Relaxed point defects in Ag2BeSiS4 (Pc)

Each is one defect in a periodic cell, named by the atoms that it adds and removes. Nearby atoms may have rearranged, and its site needn't be the most stable one. Unless it was free, the lattice is the bulk crystal's, which may come from another functional.

One S vacancy (Ag16Be8S31Si8), relaxed in r2SCAN:
63
Lattice="-6.2562 6.2915 -7.8176 -12.5124 0 -15.6352 -6.2356 -6.2915 7.8439" pbc="T T T"
Ag -15.752 5.291 -19.557
S -18.177 2.308 -17.933
Ag -22.024 2.132 -17.783
Ag -15.67 1.97 -17.556
S -14.664 4.375 -17.44
Ag -18.786 1.103 -15.74
S -21.338 0.967 -15.526
S -14.97 0.872 -15.384
Ag -12.392 0.902 -14.594
S -14.967 3.985 -13.962
Be -15.668 1.972 -13.692
Ag -12.21 3.411 -13.575
S -17.791 1.9 -13.486
Si -12.628 1.369 -12.018
S -14.791 1.296 -11.933
Ag -15.661 -1.111 -11.761
Si -18.706 1.174 -11.7
S -11.985 -0.725 -11.604
Ag -9.481 5.382 -11.605
S -18.17 -0.884 -11.441
S -12 2.324 -10.131
S -18.246 -4.068 -9.957
Be -12.484 -1.888 -9.88
Ag -9.524 2.04 -9.851
Be -18.762 -2.02 -9.739
Ag -15.685 2.117 -9.741
S -8.389 4.373 -9.566
S -14.624 -1.907 -9.544
S -11.498 -1.314 -8.103
S -17.78 -1.471 -7.905
Si -9.359 -1.199 -7.861
Ag -12.537 1.067 -7.947
Si -15.642 -1.185 -7.824
S -8.818 0.873 -7.675
S -15.073 0.873 -7.613
S -8.803 3.987 -6.12
Be -14.995 -4.243 -6.018
S -15.059 -2.213 -6.015
Ag -12.513 -1.998 -5.901
Be -9.386 1.94 -5.944
Ag -6.28 4.283 -5.899
S -11.525 1.893 -5.704
S -5.271 1.919 -5.747
S -14.578 -4.987 -4.18
S -8.388 1.273 -4.218
Ag -9.426 -1.096 -4.01
Si -6.254 1.157 -4.019
Si -12.497 1.201 -3.93
S -5.726 -0.927 -3.816
S -11.94 -0.87 -3.704
S -11.942 -3.989 -2.135
Be -12.502 -1.908 -1.96
Be -6.227 -1.937 -2.025
S -8.384 -1.838 -1.762
S -5.244 -1.256 -0.269
S -11.491 -1.149 -0.242
Ag -12.526 -5.383 -0.027
Si -3.11 -1.152 -0.017
Si -9.352 -1.135 -0.013
S -8.78 -2.232 1.724
Be -9.369 -4.31 1.914
Ag -6.25 -2.01 1.958
S -8.375 -4.939 3.648
